Relaxed structures from a DFT study of Al on Si's site at the Lomer edge dislocation in Si (Fd-3m)

They can include metastable forms and reference structures, such as a clean host or a free molecule. Learned potentials proposed many of the starting structures, and made any amorphous part.

The defect in the dipole's cell (AlSi559, charge -1), relaxed in r2SCAN:
560
Lattice="19.118 -19.3038 -1.9265 19.1181 19.3038 1.9234 0 0 15.3992" pbc="T T T"
Si 19.198 -17.25 -0.002
Si 21.214 -15.868 -0.002
Si 17.392 -15.838 0
Si 15.893 -11.679 -0.001
Si 19.628 -11.739 -0.002
Si 23.464 -11.74 0.002
Si 12.126 -11.554 -0.002
Si 25.44 -10.379 0.003
Si 10.194 -10.29 -0.001
Si 14.05 -10.291 -0.001
Si 17.782 -10.319 -0.001
Si 21.55 -10.346 -0.002
Si 8.272 -6.471 -0.001
Si 12.115 -6.47 -0.001
Si 15.826 -6.308 -0.002
Si 19.532 -6.193 -0.003
Si 23.4 -6.165 -0.005
Si 27.357 -6.03 -0.014
Si 31.267 -6.03 -0.014
Si 10.193 -5.237 -0.001
Si 6.489 -5.022 -0.001
Si 13.898 -5.022 -0.001
Si 17.579 -4.815 -0.002
Si 21.397 -4.806 -0.003
Si 25.293 -4.737 -0.007
Si 33.331 -4.738 -0.007
Si 29.312 -4.543 -0.003
Si 9.002 -1.243 -0.001
Si 11.384 -1.244 -0.001
Si 5.41 -0.765 0
Si 14.976 -0.764 -0.002
Si 1.539 -0.709 0
Si 18.849 -0.709 -0.002
Si 22.723 -0.667 -0.003
Si 35.902 -0.667 -0.005
Si 26.646 -0.532 0.002
Si 31.98 -0.532 0.002
Si 18.846 -18.594 1.923
Si 17.582 -14.481 1.923
Si 21.393 -14.499 1.925
Si 19.532 -13.104 1.923
Si 23.392 -13.14 1.925
Si 15.826 -12.991 1.924
Si 10.194 -9.01 1.924
Si 14.05 -9.007 1.924
Si 17.784 -8.982 1.923
Si 21.553 -8.954 1.922
Si 25.452 -8.933 1.921
Si 29.312 -8.923 1.92
Si 8.261 -7.746 1.924
Si 12.126 -7.745 1.924
Si 15.894 -7.621 1.923
Si 19.629 -7.561 1.923
Si 23.471 -7.567 1.921
Si 27.376 -7.476 1.915
Si 10.193 -3.992 1.924
Si 6.582 -3.721 1.924
Si 13.805 -3.72 1.924
Si 17.39 -3.458 1.923
Si 21.218 -3.435 1.922
Si 25.165 -3.341 1.92
Si 33.459 -3.342 1.92
Si 29.313 -3.118 1.93
Si 8.505 -2.477 1.924
Si 11.882 -2.478 1.924
Si 4.984 -2.098 1.924
Si 15.402 -2.097 1.923
Si 19.2 -2.053 1.923
Si 23.059 -2.02 1.922
Si 35.565 -2.019 1.921
Si 27.058 -1.89 1.922
Si 31.567 -1.891 1.921
Si 7.938 1.896 1.924
Si 12.448 1.896 1.924
Si 3.937 2.021 1.925
Si 16.451 2.022 1.924
Si 20.309 2.054 1.923
Si 24.099 2.105 1.927
Si 34.526 2.106 1.925
Si 27.626 2.481 1.921
Si 31 2.481 1.923
Si 10.193 3.112 1.924
Si 6.043 3.343 1.924
Si 14.344 3.343 1.924
Si 18.292 3.436 1.924
Si 22.115 3.465 1.925
Si 25.701 3.723 1.923
Si 32.923 3.724 1.923
Si 29.313 3.997 1.924
Si 8.258 7.485 1.925
Si 12.13 7.484 1.925
Si 16.041 7.563 1.929
Si 19.878 7.564 1.923
Si 23.612 7.624 1.923
Si 27.38 7.749 1.923
Si 10.194 8.932 1.919
Si 14.065 8.925 1.929
Si 17.955 8.956 1.924
Si 21.723 8.985 1.923
Si 25.456 9.011 1.923
Si 23.679 12.995 1.923
Si 16.106 13.138 1.922
Si 19.973 13.11 1.923
Si 18.108 14.498 1.922
Si 21.926 14.488 1.923
Si 19.196 -17.251 3.848
Si 21.212 -15.87 3.848
Si 17.392 -15.838 3.845
Si 15.894 -11.679 3.849
Si 19.63 -11.738 3.848
Si 23.47 -11.733 3.848
Si 12.127 -11.553 3.849
Si 25.449 -10.366 3.847
Si 10.194 -10.29 3.849
Si 14.05 -10.291 3.849
Si 17.783 -10.318 3.848
Si 21.552 -10.344 3.848
Si 8.272 -6.471 3.849
Si 12.115 -6.471 3.849
Si 15.827 -6.308 3.848
Si 19.533 -6.193 3.848
Si 23.4 -6.166 3.847
Si 27.353 -6.035 3.847
Si 31.272 -6.035 3.848
Si 10.193 -5.237 3.849
Si 6.489 -5.022 3.849
Si 13.898 -5.022 3.849
Si 17.58 -4.815 3.848
Si 21.397 -4.806 3.848
Si 25.291 -4.737 3.847
Si 33.333 -4.738 3.848
Si 29.312 -4.567 3.848
Si 9.002 -1.244 3.849
Si 11.385 -1.244 3.849
Si 5.409 -0.765 3.849
Si 14.977 -0.764 3.848
Si 1.538 -0.71 3.85
Si 18.85 -0.71 3.848
Si 22.724 -0.667 3.848
Si 35.901 -0.667 3.846
Si 26.664 -0.545 3.848
Si 31.962 -0.544 3.847
Si 7.544 0.545 3.849
Si 12.842 0.545 3.849
Si 3.602 0.668 3.849
Si 16.785 0.668 3.848
Si 20.66 0.71 3.848
Si 24.529 0.769 3.848
Si 34.096 0.77 3.846
Si 28.121 1.246 3.847
Si 30.504 1.246 3.848
Si 10.193 4.573 3.85
Si 6.17 4.741 3.849
Si 14.218 4.74 3.85
Si 21.925 4.821 3.848
Si 25.609 5.025 3.848
Si 33.015 5.026 3.847
Si 29.313 5.244 3.848
Si 8.232 6.037 3.849
Si 12.155 6.037 3.849
Si 19.974 6.198 3.849
Si 23.68 6.312 3.848
Si 27.391 6.475 3.848
Si 31.234 6.476 3.847
Si 17.952 10.348 3.849
Si 21.722 10.322 3.848
Si 25.455 10.295 3.848
Si 14.054 10.37 3.847
Si 16.034 11.736 3.848
Si 19.876 11.742 3.848
Si 23.611 11.682 3.848
Si 12.13 11.828 3.842
Si 22.115 15.844 3.848
Si 18.288 15.869 3.848
Si 20.306 17.251 3.848
Si 18.113 4.805 3.85
Si 16.113 6.163 3.852
Si 18.846 -18.595 5.774
Si 17.579 -14.485 5.773
Si 21.392 -14.499 5.771
Si 19.53 -13.107 5.772
Si 23.392 -13.14 5.769
Si 15.825 -12.992 5.773
Si 10.194 -9.01 5.774
Si 14.05 -9.007 5.774
Si 17.784 -8.982 5.773
Si 21.553 -8.954 5.773
Si 25.452 -8.933 5.774
Si 29.312 -8.923 5.775
Si 8.261 -7.746 5.774
Si 12.126 -7.746 5.774
Si 15.894 -7.621 5.774
Si 19.629 -7.561 5.773
Si 23.471 -7.567 5.774
Si 27.376 -7.475 5.779
Si 10.193 -3.991 5.774
Si 6.582 -3.721 5.774
Si 13.805 -3.72 5.773
Si 17.39 -3.458 5.773
Si 21.218 -3.435 5.773
Si 25.166 -3.341 5.774
Si 33.459 -3.342 5.775
Si 29.313 -3.119 5.766
Si 8.505 -2.477 5.774
Si 11.882 -2.478 5.774
Si 4.984 -2.098 5.774
Si 15.402 -2.097 5.773
Si 19.2 -2.053 5.773
Si 23.059 -2.02 5.774
Si 35.565 -2.019 5.772
Si 27.058 -1.891 5.774
Si 31.567 -1.891 5.774
Si 7.938 1.895 5.774
Si 12.448 1.895 5.774
Si 3.937 2.021 5.774
Si 16.451 2.021 5.773
Si 20.31 2.053 5.773
Si 24.099 2.105 5.769
Si 34.527 2.107 5.767
Si 27.626 2.481 5.772
Si 31 2.481 5.773
Si 10.193 3.111 5.774
Si 6.043 3.342 5.774
Si 14.344 3.342 5.774
Si 18.294 3.434 5.774
Si 22.115 3.465 5.771
Si 25.702 3.723 5.772
Si 32.923 3.724 5.771
Si 29.313 3.997 5.771
Si 8.258 7.486 5.774
Si 12.129 7.486 5.774
Si 16.035 7.57 5.774
Si 19.877 7.564 5.774
Si 23.612 7.624 5.773
Si 27.38 7.75 5.773
Si 10.194 8.933 5.774
Si 14.056 8.938 5.774
Si 17.953 8.958 5.774
Si 21.722 8.986 5.773
Si 25.455 9.012 5.773
Si 23.679 12.995 5.773
Si 16.106 13.137 5.774
Si 19.972 13.11 5.773
Si 18.108 14.498 5.773
Si 21.925 14.488 5.773
Si 19.196 -17.251 7.698
Si 21.212 -15.868 7.697
Si 17.388 -15.842 7.698
Si 15.893 -11.68 7.698
Si 19.627 -11.74 7.697
Si 23.464 -11.74 7.693
Si 12.126 -11.555 7.698
Si 25.44 -10.378 7.693
Si 10.194 -10.291 7.698
Si 14.049 -10.292 7.698
Si 17.782 -10.319 7.698
Si 21.55 -10.346 7.697
Si 8.273 -6.471 7.699
Si 12.115 -6.47 7.699
Si 15.826 -6.308 7.698
Si 19.532 -6.193 7.698
Si 23.4 -6.165 7.699
Si 27.357 -6.03 7.708
Si 31.267 -6.03 7.708
Si 10.193 -5.237 7.699
Si 6.489 -5.022 7.699
Si 13.898 -5.022 7.698
Si 17.579 -4.815 7.698
Si 21.397 -4.806 7.699
Si 25.293 -4.738 7.701
Si 33.331 -4.738 7.701
Si 29.312 -4.543 7.7
Si 9.002 -1.244 7.698
Si 11.384 -1.244 7.699
Si 5.41 -0.765 7.699
Si 14.976 -0.764 7.698
Si 1.539 -0.709 7.699
Si 18.849 -0.709 7.698
Si 22.723 -0.667 7.699
Si 35.902 -0.667 7.698
Si 26.646 -0.532 7.693
Si 31.981 -0.531 7.691
Si 7.544 0.545 7.699
Si 12.842 0.545 7.699
Si 3.602 0.668 7.699
Si 16.785 0.668 7.698
Si 20.66 0.709 7.698
Si 24.524 0.775 7.69
Si 34.102 0.777 7.689
Si 28.12 1.244 7.695
Si 30.505 1.244 7.696
Si 10.194 4.573 7.698
Si 6.169 4.741 7.698
Si 14.218 4.74 7.698
Si 18.114 4.805 7.697
Si 21.928 4.817 7.698
Si 25.608 5.024 7.697
Si 33.016 5.024 7.697
Si 29.313 5.241 7.697
Si 8.231 6.037 7.699
Si 12.155 6.037 7.699
Si 16.113 6.163 7.696
Si 19.976 6.196 7.698
Si 23.681 6.311 7.697
Si 27.391 6.473 7.697
Si 31.233 6.474 7.696
Si 17.952 10.348 7.699
Si 21.722 10.321 7.698
Si 25.455 10.295 7.698
Si 14.054 10.371 7.701
Si 16.035 11.736 7.7
Si 19.876 11.742 7.699
Si 23.611 11.682 7.698
Si 12.129 11.828 7.706
Si 22.115 15.844 7.698
Si 18.288 15.869 7.699
Si 20.306 17.251 7.698
Si 18.843 -18.595 9.623
Si 17.579 -14.486 9.622
Si 21.393 -14.498 9.622
Si 19.53 -13.107 9.622
Si 23.393 -13.138 9.622
Si 15.824 -12.993 9.623
Si 10.194 -9.011 9.623
Si 14.049 -9.008 9.623
Si 17.782 -8.983 9.623
Si 21.551 -8.954 9.621
Si 25.444 -8.947 9.611
Si 29.311 -8.918 9.625
Si 8.262 -7.747 9.624
Si 12.125 -7.746 9.623
Si 15.892 -7.622 9.623
Si 19.625 -7.561 9.623
Si 23.468 -7.57 9.624
Si 27.354 -7.494 9.63
Si 10.193 -3.991 9.624
Si 6.583 -3.72 9.624
Si 13.805 -3.72 9.623
Si 17.389 -3.458 9.623
Si 21.218 -3.434 9.623
Si 25.175 -3.341 9.628
Si 33.449 -3.341 9.628
Si 29.313 -3.045 9.582
Si 8.505 -2.477 9.623
Si 11.882 -2.477 9.624
Si 4.985 -2.098 9.624
Si 15.402 -2.097 9.623
Si 19.2 -2.053 9.623
Si 23.065 -2.023 9.623
Si 35.559 -2.023 9.622
Si 27.068 -1.878 9.602
Si 31.557 -1.877 9.6
Si 7.938 1.896 9.623
Si 12.449 1.896 9.623
Si 3.936 2.021 9.624
Si 16.451 2.021 9.623
Si 20.31 2.053 9.623
Si 24.104 2.099 9.623
Si 34.521 2.1 9.622
Si 27.626 2.479 9.62
Si 30.999 2.478 9.622
Si 10.193 3.112 9.624
Si 6.042 3.343 9.623
Si 14.344 3.342 9.624
Si 18.293 3.436 9.623
Si 22.119 3.461 9.623
Si 25.702 3.721 9.621
Si 32.922 3.722 9.621
Si 29.313 3.995 9.621
Si 8.258 7.484 9.623
Si 12.13 7.484 9.623
Si 16.041 7.563 9.62
Si 19.879 7.563 9.623
Si 23.613 7.623 9.622
Si 27.38 7.747 9.622
Si 10.194 8.932 9.629
Si 14.065 8.926 9.62
Si 17.955 8.956 9.624
Si 21.724 8.984 9.622
Si 25.456 9.01 9.622
Si 23.679 12.995 9.623
Si 16.106 13.138 9.626
Si 19.973 13.11 9.624
Si 18.108 14.498 9.624
Si 21.926 14.488 9.623
Si 19.196 -17.25 11.547
Si 21.212 -15.868 11.547
Si 17.388 -15.842 11.547
Si 15.893 -11.68 11.548
Si 19.628 -11.739 11.547
Si 23.468 -11.735 11.547
Si 12.126 -11.556 11.548
Si 25.445 -10.37 11.547
Si 10.194 -10.291 11.548
Si 14.049 -10.292 11.548
Si 17.782 -10.319 11.548
Si 21.551 -10.346 11.547
Si 8.274 -6.472 11.549
Si 12.113 -6.471 11.548
Si 15.821 -6.309 11.548
Si 19.52 -6.193 11.547
Si 23.378 -6.161 11.547
Si 27.308 -6.065 11.547
Si 31.316 -6.065 11.548
Si 10.193 -5.237 11.549
Si 6.493 -5.022 11.549
Si 13.895 -5.022 11.548
Si 17.571 -4.815 11.547
Si 21.382 -4.807 11.547
Si 25.274 -4.757 11.547
Si 33.35 -4.758 11.547
Al 29.312 -4.557 11.546
Si 9.002 -1.243 11.548
Si 11.385 -1.244 11.549
Si 5.409 -0.765 11.549
Si 14.977 -0.764 11.548
Si 1.536 -0.709 11.549
Si 18.851 -0.709 11.548
Si 22.728 -0.669 11.547
Si 35.897 -0.668 11.546
Si 26.669 -0.549 11.547
Si 31.956 -0.549 11.546
Si 7.544 0.546 11.549
Si 12.842 0.546 11.549
Si 3.601 0.668 11.549
Si 16.786 0.668 11.548
Si 20.662 0.709 11.548
Si 24.537 0.764 11.547
Si 34.088 0.765 11.546
Si 28.121 1.246 11.546
Si 30.504 1.245 11.548
Si 10.193 4.574 11.548
Si 6.169 4.741 11.548
Si 14.218 4.74 11.548
Si 18.113 4.806 11.548
Si 21.928 4.817 11.548
Si 25.609 5.022 11.547
Si 33.015 5.023 11.546
Si 29.313 5.239 11.547
Si 8.231 6.037 11.549
Si 12.156 6.037 11.549
Si 16.112 6.166 11.548
Si 19.976 6.195 11.548
Si 23.681 6.31 11.547
Si 27.391 6.472 11.547
Si 31.233 6.473 11.546
Si 17.955 10.348 11.548
Si 21.724 10.321 11.547
Si 25.456 10.294 11.547
Si 14.061 10.358 11.538
Si 19.879 11.742 11.548
Si 23.613 11.682 11.547
Si 22.116 15.845 11.548
Si 18.288 15.87 11.549
Si 20.305 17.251 11.547
Si 16.037 11.734 11.55
Si 12.151 11.811 11.556
Si 18.847 -18.594 13.473
Si 17.579 -14.485 13.472
Si 21.393 -14.498 13.472
Si 19.53 -13.107 13.472
Si 23.393 -13.137 13.472
Si 15.825 -12.992 13.473
Si 10.194 -9.011 13.473
Si 14.049 -9.008 13.473
Si 17.782 -8.983 13.473
Si 21.551 -8.954 13.472
Si 25.443 -8.948 13.484
Si 29.311 -8.918 13.469
Si 8.262 -7.746 13.474
Si 12.125 -7.746 13.473
Si 15.892 -7.621 13.473
Si 19.625 -7.561 13.472
Si 23.468 -7.569 13.47
Si 27.352 -7.494 13.464
Si 10.193 -3.991 13.474
Si 6.583 -3.72 13.474
Si 13.805 -3.72 13.473
Si 17.389 -3.458 13.472
Si 21.218 -3.434 13.471
Si 25.175 -3.341 13.466
Si 33.45 -3.342 13.466
Si 29.313 -3.048 13.511
Si 8.505 -2.477 13.473
Si 11.882 -2.477 13.474
Si 4.985 -2.098 13.474
Si 15.402 -2.097 13.473
Si 19.2 -2.053 13.473
Si 23.065 -2.023 13.472
Si 35.559 -2.023 13.471
Si 27.067 -1.878 13.492
Si 31.558 -1.879 13.492
Si 7.938 1.896 13.473
Si 12.448 1.896 13.473
Si 3.936 2.021 13.474
Si 16.451 2.022 13.473
Si 20.31 2.053 13.472
Si 24.105 2.099 13.472
Si 34.52 2.1 13.47
Si 27.626 2.479 13.472
Si 30.999 2.478 13.473
Si 10.193 3.112 13.473
Si 6.042 3.343 13.473
Si 14.344 3.343 13.474
Si 18.293 3.436 13.473
Si 22.119 3.461 13.473
Si 25.702 3.721 13.473
Si 32.922 3.722 13.472
Si 29.313 3.995 13.473
Si 8.257 7.485 13.473
Si 12.13 7.485 13.474
Si 16.037 7.568 13.474
Si 19.878 7.564 13.473
Si 23.613 7.623 13.472
Si 27.38 7.748 13.472
Si 10.193 8.931 13.474
Si 14.059 8.934 13.474
Si 17.955 8.957 13.473
Si 21.724 8.985 13.472
Si 25.456 9.01 13.472
Si 23.685 12.995 13.472
Si 16.129 13.142 13.474
Si 19.985 13.11 13.473
Si 18.124 14.497 13.473
Si 21.934 14.488 13.473
Si 7.545 0.546 15.399
Si 12.842 0.546 15.398
Si 3.602 0.668 15.399
Si 16.785 0.669 15.398
Si 20.659 0.71 15.397
Si 24.524 0.775 15.404
Si 34.102 0.776 15.403
Si 28.12 1.244 15.398
Si 30.505 1.244 15.399
Si 10.193 4.574 15.399
Si 6.169 4.741 15.399
Si 14.218 4.74 15.399
Si 18.113 4.806 15.398
Si 21.927 4.817 15.397
Si 25.609 5.024 15.397
Si 33.016 5.024 15.397
Si 29.313 5.241 15.398
Si 8.231 6.037 15.398
Si 12.156 6.037 15.398
Si 16.112 6.166 15.399
Si 19.976 6.196 15.398
Si 23.681 6.311 15.397
Si 27.391 6.473 15.398
Si 31.233 6.474 15.397
Si 17.955 10.348 15.399
Si 21.724 10.321 15.397
Si 25.456 10.295 15.397
Si 14.062 10.356 15.41
Si 16.037 11.734 15.397
Si 19.879 11.742 15.398
Si 23.613 11.682 15.397
Si 12.152 11.809 15.391
Si 22.116 15.845 15.398
Si 18.288 15.87 15.397
Si 20.305 17.251 15.398
